Relaxed structures from a DFT study of interstitial H in amorphous In-Ga-Zn oxide (In:Ga:Zn = 2:2:1)

They can include metastable forms and reference structures, such as a clean host or a free molecule. Learned potentials proposed many of the starting structures, and made any amorphous part.

A periodic cell (Ga28HIn28O98Zn14, charge -1), relaxed in HSE06:
169
Lattice="12.855 0 0 0 12.855 0 0 0 12.855" pbc="T T T"
Ga 12.425 6.431 0.148
O 5.541 3.621 0.299
O 1.101 7.402 0.283
O 10.882 7.503 0.339
Zn 7.75 9.648 0.312
Ga 0.441 3.211 0.475
O 9.709 4.472 0.533
O 8.338 2.21 0.73
In 7.543 4.348 0.715
O 8.051 11.596 0.867
O 3.281 9.097 1.031
O 5.736 10.006 1.016
O 0.999 10.321 1.122
O 11.524 2.603 1.163
O 3.728 0.747 1.272
O 12.768 5.057 1.444
O 10.842 10.714 1.391
O 12.709 0.028 1.517
Ga 1.8 0.552 1.492
In 5.999 11.961 1.496
In 5.273 2.141 1.695
O 3.259 5.426 1.711
Ga 1.471 8.614 1.682
O 1.534 2.446 1.831
Zn 10.936 4.628 2.047
O 8.455 8.893 1.959
O 7.561 6.033 2.07
In 10.553 8.452 2.195
Ga 12.56 11.034 2.176
Ga 11.538 1.157 2.395
Ga 4.42 9.605 2.45
Zn 1.443 5.656 2.604
O 9.834 0.498 2.669
O 6.569 0.753 2.663
O 6.944 3.466 2.721
Ga 7.195 7.754 2.654
In 9.184 11.329 2.688
Zn 4.434 6.377 2.79
O 5.39 8.05 2.837
O 12.491 9.061 2.847
In 8.377 1.95 2.95
O 10.489 6.499 3.142
O 2.063 0.005 3.236
O 1.834 7.506 3.163
O 4.87 11.376 3.2
O 9.758 3.608 3.347
Ga 2.523 2.92 3.37
O 4.309 2.601 3.48
In 8.641 5.411 3.802
O 2.993 9.89 3.791
O 10.02 9.784 3.878
O 12.299 11.674 3.901
O 12.027 1.785 4.049
O 2.279 4.631 4.091
O 7.776 11.573 4.217
Ga 3.216 11.751 4.179
O 5.161 5.621 4.369
O 12.544 4.985 4.469
O 7.795 7.446 4.458
In 6.191 0.058 4.605
In 5.965 3.641 4.556
Ga 2.091 8.549 4.673
In 0.581 0.382 4.783
Ga 11.384 6.358 4.814
In 11.907 9.897 4.837
O 1.766 2.297 5.006
O 7.446 1.746 5.078
In 11.019 3.336 5.056
Zn 9.219 8.538 5.157
O 4.315 0.023 5.462
Ga 1.041 4.149 5.509
O 7.505 4.812 5.459
O 10.099 5.292 5.576
O 11.187 7.977 5.621
O 1.976 11.861 5.603
O 3.336 7.689 5.712
In 3.681 5.528 5.779
O 0.799 9.154 5.886
Zn 3.456 1.8 5.993
Ga 8.253 11.458 5.986
O 4.794 3.217 6.222
In 6.656 6.802 6.159
O 9.516 12.777 6.39
O 9.619 2.977 6.546
O 8.566 9.759 6.496
Ga 8.54 1.528 6.602
O 12.501 3.434 6.638
O 6.714 12.2 6.726
O 12.803 0.143 6.839
O 2.036 4.981 6.813
Ga 8.783 4.727 6.936
O 11.301 10.373 6.871
Zn 4.841 11.688 7.039
O 5.214 5.779 7.182
Ga 3.958 8.515 7.238
O 5.803 8.586 7.214
O 8.393 6.664 7.336
In 1.375 10.981 7.274
Ga 12.231 8.403 7.356
O 12.707 6.627 7.575
O 3.465 10.31 7.59
O 2.445 1.861 7.687
Ga 5.478 3.893 7.849
In 11.068 12.395 7.785
In 0.436 1.969 7.886
Ga 9.717 9.715 7.901
Zn 11.892 4.888 7.991
O 7.347 4.071 8.12
Zn 1.645 6.374 8.182
O 8.36 1.447 8.43
O 10.626 8.224 8.413
O 3.203 7.505 8.534
O 0.403 9.658 8.508
O 10.001 4.979 8.567
H 4.162 4.408 8.709
Ga 9.525 6.788 8.771
O 5.359 2.236 8.943
O 4.876 12.338 8.911
Ga 6.395 8.616 9
O 9.918 11.194 9.031
In 6.719 0.495 9.166
In 3.549 1.102 9.16
O 8.097 9.288 9.17
O 12.104 0.899 9.282
O 0.016 3.705 9.335
O 2.049 12.3 9.429
In 4.385 6.219 9.639
O 6.337 6.893 9.605
In 8.359 3.293 9.735
In 3.593 10.766 9.817
O 1.702 6.105 10.142
O 5.128 9.415 10.084
Ga 8.607 10.665 10.244
Ga 0.212 9.837 10.336
Zn 11.661 2.459 10.384
O 7.53 12.028 10.642
Ga 0.673 4.744 10.731
O 9.449 6.962 10.663
O 7.202 1.924 10.846
In 0.715 0.245 10.942
O 4.369 4.617 10.94
O 12.187 8.413 10.944
O 1.984 9.637 10.912
O 10.03 3.149 11.023
O 12.392 11.388 11.117
O 3.766 1.536 11.151
In 5.393 2.886 11.165
Zn 7.392 6.688 11.208
Zn 1.943 7.682 11.306
O 7.775 4.797 11.436
Ga 10.502 8.267 11.509
Zn 9.963 5.178 11.564
O 11.976 5.388 11.562
O 3.855 7.178 11.663
O 9.577 9.94 11.693
O 0.112 2.055 11.799
O 4.061 11.233 11.857
O 10.023 0.614 12.202
O 6.904 8.218 12.219
In 4.93 8.932 12.199
In 7.897 0.492 12.303
O 1.601 4.24 12.26
Ga 3.941 0.176 12.37
In 10.814 11.614 12.417
In 3.447 5.261 12.604
O 1.955 12.693 12.583
Zn 2.332 10.641 12.673
O 5.847 0.519 12.822
Ga 10.026 2.541 12.851

A periodic cell (Ga28HIn28O98Zn14, charge -1), relaxed in r2SCAN:
169
Lattice="12.855 0 0 0 12.855 0 0 0 12.855" pbc="T T T"
O 5.873 0.609 0.009
Ga 12.442 6.463 0.143
O 1.06 7.515 0.192
O 10.903 7.554 0.24
O 5.39 3.787 0.285
Zn 7.76 9.694 0.299
Ga 0.471 3.305 0.506
O 9.674 4.553 0.48
O 8.284 2.278 0.73
In 7.524 4.396 0.723
O 7.966 11.629 0.921
O 3.255 9.151 0.962
O 5.72 10.035 1.054
O 0.985 10.399 1.071
O 11.476 2.684 1.177
O 10.829 10.742 1.324
O 3.793 0.704 1.367
O 12.773 5.088 1.421
In 5.926 12.016 1.537
O 12.761 0.112 1.551
Ga 1.85 0.612 1.584
Ga 1.404 8.67 1.639
In 5.27 2.197 1.662
O 3.288 5.371 1.725
O 1.58 2.527 1.852
Zn 10.9 4.63 2.018
O 8.423 8.891 1.95
O 7.511 6.047 2.077
In 10.533 8.461 2.125
Ga 12.525 11.111 2.105
Ga 11.515 1.206 2.352
Ga 4.392 9.627 2.432
Zn 1.465 5.631 2.583
Ga 7.138 7.773 2.636
O 9.83 0.52 2.678
O 6.531 0.795 2.717
O 6.891 3.491 2.687
O 12.52 8.984 2.74
In 9.181 11.352 2.664
O 5.324 8.044 2.839
Zn 4.335 6.389 2.892
In 8.347 1.954 2.961
O 1.964 7.473 3.024
O 10.488 6.476 3.081
O 2.079 0.072 3.333
O 9.713 3.614 3.332
O 4.868 11.382 3.291
Ga 2.511 3.008 3.427
O 4.295 2.685 3.453
O 2.952 9.903 3.722
In 8.624 5.433 3.795
O 10.018 9.769 3.829
O 12.297 11.637 3.868
O 12.072 1.832 3.971
O 2.312 4.734 4.178
Ga 3.172 11.741 4.245
O 7.791 11.552 4.264
O 12.56 4.956 4.387
In 5.918 3.645 4.513
O 7.738 7.424 4.451
In 6.183 0.023 4.64
O 5.159 5.717 4.557
Ga 2.177 8.461 4.551
In 11.91 9.829 4.749
In 0.532 0.384 4.803
Ga 11.393 6.306 4.77
O 1.758 2.368 5.045
In 11.037 3.289 5.024
O 7.493 1.7 5.109
Zn 9.146 8.55 5.089
O 4.264 0.043 5.496
O 7.46 4.77 5.471
O 10.073 5.265 5.527
O 11.09 7.935 5.529
Ga 1.011 4.219 5.576
O 0.798 8.969 5.64
O 3.403 7.695 5.693
O 1.885 11.777 5.67
In 3.633 5.504 5.925
Zn 3.386 1.775 6.034
Ga 8.26 11.438 6.045
O 4.789 3.159 6.197
In 6.572 6.689 6.174
O 9.664 2.94 6.549
O 8.629 9.728 6.513
O 9.586 12.653 6.484
Ga 8.665 1.428 6.585
O 12.468 3.476 6.633
O 12.531 0.493 6.685
O 6.675 12.148 6.801
Ga 8.82 4.68 6.89
O 11.47 10.167 6.907
O 1.998 4.984 6.95
In 1.284 10.463 7.098
Zn 4.737 11.793 7.075
O 12.573 6.375 7.243
Ga 12.044 8.133 7.235
Ga 3.979 8.549 7.232
O 5.823 8.457 7.219
O 8.346 6.6 7.312
O 5.105 5.523 7.517
O 3.459 10.316 7.634
O 2.424 1.832 7.731
Ga 5.68 3.743 7.72
In 0.395 2.015 7.915
Ga 9.767 9.67 7.929
In 11.329 12.267 7.935
Zn 11.817 4.803 8.008
O 7.454 4.015 8.081
Zn 1.47 6.595 8.163
O 0.663 8.682 8.316
O 8.358 1.397 8.401
O 10.575 8.095 8.449
O 3.235 7.482 8.472
O 9.946 4.92 8.619
Ga 9.383 6.722 8.811
O 0.339 11.271 8.805
O 5.332 2.412 8.945
O 4.762 12.495 8.926
Ga 6.437 8.618 9.01
In 6.695 0.482 9.141
O 9.99 11.127 9.08
O 8.129 9.283 9.165
In 3.493 1.348 9.34
H 1.413 12.186 9.297
O 12.116 0.955 9.379
O 0.047 3.757 9.353
In 4.44 6.321 9.629
O 6.437 6.901 9.623
In 8.501 3.193 9.656
Ga 0.346 9.693 9.844
In 3.655 10.848 9.856
O 2.111 12.589 9.923
O 1.596 6.279 10.098
O 5.15 9.414 10.088
Ga 8.592 10.693 10.24
Zn 11.718 2.536 10.424
O 4.218 4.562 10.639
O 7.449 12.005 10.622
Ga 0.738 4.817 10.715
O 9.419 6.942 10.707
O 7.256 1.887 10.786
O 1.988 9.678 10.796
O 10.066 3.229 11.041
O 11.89 9.323 11.006
In 5.617 3.115 11.124
O 3.944 1.728 11.277
Zn 7.346 6.641 11.308
Zn 2.047 7.726 11.329
In 0.353 0.173 11.365
O 7.472 4.694 11.412
O 12.021 5.507 11.495
Ga 10.425 8.373 11.472
Zn 10.07 5.222 11.561
O 3.919 7.125 11.677
O 9.391 9.967 11.774
O 0.127 2.2 11.874
O 4.082 11.308 11.881
In 4.932 8.934 12.248
In 11.04 11.533 12.215
In 7.904 0.46 12.317
O 9.992 0.632 12.252
O 1.648 4.347 12.263
O 6.883 8.169 12.317
Ga 3.954 0.277 12.394
In 3.596 5.138 12.587
Zn 2.336 10.718 12.643
O 1.999 12.794 12.68
Ga 9.995 2.514 12.841

A periodic cell (Ga28HIn28O98Zn14, charge -1), relaxed in HSE06:
169
Lattice="12.855 0 0 0 12.855 0 0 0 12.855" pbc="T T T"
O 5.871 0.584 0.034
Ga 12.44 6.468 0.143
O 1.055 7.519 0.197
O 10.907 7.56 0.241
O 5.386 3.768 0.293
Zn 7.766 9.686 0.309
Ga 0.463 3.313 0.508
O 9.664 4.544 0.483
O 8.274 2.281 0.746
In 7.517 4.383 0.735
O 3.266 9.153 0.946
O 7.985 11.626 0.937
O 5.72 10.046 1.026
O 1.01 10.413 1.105
O 11.468 2.688 1.181
O 10.832 10.772 1.325
O 3.765 0.755 1.35
O 12.773 5.096 1.421
O 12.754 0.12 1.569
Ga 1.837 0.625 1.583
Ga 1.407 8.678 1.632
In 5.964 12.006 1.552
In 5.266 2.19 1.674
O 3.305 5.41 1.703
O 1.556 2.536 1.86
O 8.432 8.844 1.937
Zn 10.892 4.628 2.024
O 7.498 6.016 2.104
In 10.528 8.448 2.127
Ga 12.525 11.112 2.109
Ga 11.513 1.22 2.365
Ga 4.404 9.634 2.411
Zn 1.49 5.651 2.555
Ga 7.15 7.75 2.649
O 9.828 0.539 2.682
O 6.52 0.798 2.729
O 6.882 3.478 2.705
O 12.498 8.992 2.723
In 9.208 11.375 2.67
O 5.342 8.054 2.819
Zn 4.359 6.4 2.886
In 8.338 1.954 2.985
O 1.947 7.499 3.023
O 10.474 6.469 3.089
O 2.074 0.074 3.328
O 9.708 3.61 3.349
O 4.87 11.384 3.259
O 4.28 2.722 3.436
Ga 2.496 3.014 3.426
O 2.98 9.91 3.718
In 8.618 5.415 3.814
O 10.015 9.765 3.813
O 12.299 11.625 3.874
O 12.059 1.818 3.994
O 2.285 4.74 4.162
O 7.809 11.557 4.247
Ga 3.18 11.75 4.229
O 12.524 4.929 4.416
In 5.883 3.679 4.502
O 7.734 7.408 4.465
Ga 2.18 8.488 4.54
In 6.2 0.024 4.649
O 5.132 5.725 4.572
In 11.902 9.818 4.736
In 0.53 0.369 4.801
Ga 11.371 6.291 4.774
O 1.764 2.37 5.044
In 11.033 3.284 5.038
O 7.536 1.661 5.103
Zn 9.144 8.551 5.081
O 4.274 0.03 5.476
O 7.441 4.764 5.478
O 10.05 5.259 5.534
O 11.099 7.927 5.517
Ga 1.007 4.206 5.568
O 0.799 8.995 5.615
O 3.389 7.721 5.698
O 1.895 11.776 5.66
In 3.611 5.558 5.934
Zn 3.389 1.768 6.034
Ga 8.266 11.436 6.028
O 4.846 3.092 6.193
In 6.579 6.675 6.199
O 8.635 9.732 6.502
O 9.585 12.641 6.511
Ga 8.672 1.415 6.594
O 9.661 2.933 6.554
O 12.476 3.455 6.641
O 12.549 0.476 6.688
O 6.67 12.124 6.752
Ga 8.813 4.668 6.902
O 1.994 4.988 6.927
O 11.467 10.156 6.893
In 1.292 10.466 7.078
Zn 4.747 11.786 7.066
Ga 12.041 8.138 7.227
O 5.819 8.44 7.229
Ga 3.979 8.551 7.244
O 12.563 6.38 7.258
O 8.337 6.579 7.333
O 5.105 5.498 7.495
O 3.46 10.312 7.643
O 2.425 1.827 7.743
Ga 5.69 3.725 7.709
In 0.401 2 7.913
Ga 9.764 9.674 7.919
In 11.349 12.251 7.928
Zn 11.826 4.789 8.005
O 7.455 4.014 8.102
Zn 1.458 6.596 8.171
O 0.675 8.69 8.283
O 8.315 1.403 8.4
O 10.563 8.097 8.424
O 3.25 7.441 8.451
O 9.954 4.915 8.617
Ga 9.407 6.71 8.805
O 0.354 11.263 8.783
O 4.772 12.497 8.92
O 5.326 2.422 8.961
Ga 6.436 8.63 9.017
O 10.008 11.124 9.068
In 6.681 0.499 9.184
O 8.115 9.32 9.158
In 3.501 1.34 9.335
H 1.419 12.189 9.293
O 12.124 0.954 9.371
O 0.053 3.752 9.362
In 4.447 6.32 9.635
O 6.423 6.915 9.624
In 8.486 3.18 9.666
Ga 0.357 9.688 9.818
In 3.656 10.855 9.859
O 2.105 12.593 9.919
O 1.579 6.283 10.105
O 5.138 9.42 10.088
Ga 8.616 10.709 10.236
Zn 11.72 2.534 10.424
O 7.483 12.027 10.626
O 4.23 4.577 10.654
Ga 0.734 4.818 10.72
O 9.432 6.947 10.698
O 7.24 1.898 10.806
O 1.992 9.683 10.779
O 10.051 3.217 11.037
O 11.927 9.249 10.968
In 5.603 3.117 11.137
O 3.959 1.709 11.263
Zn 7.356 6.648 11.296
Zn 2.045 7.731 11.334
In 0.357 0.182 11.366
O 7.466 4.703 11.442
O 12.021 5.491 11.514
Ga 10.44 8.38 11.469
Zn 10.068 5.216 11.563
O 3.919 7.126 11.672
O 9.421 9.983 11.761
O 0.116 2.2 11.885
O 4.069 11.327 11.868
In 4.939 8.927 12.24
In 11.027 11.59 12.242
In 7.893 0.468 12.334
O 9.968 0.645 12.268
O 1.651 4.344 12.262
O 6.883 8.185 12.292
Ga 3.947 0.28 12.404
In 3.592 5.143 12.582
Zn 2.331 10.719 12.635
O 1.986 12.795 12.683
Ga 9.98 2.527 12.853
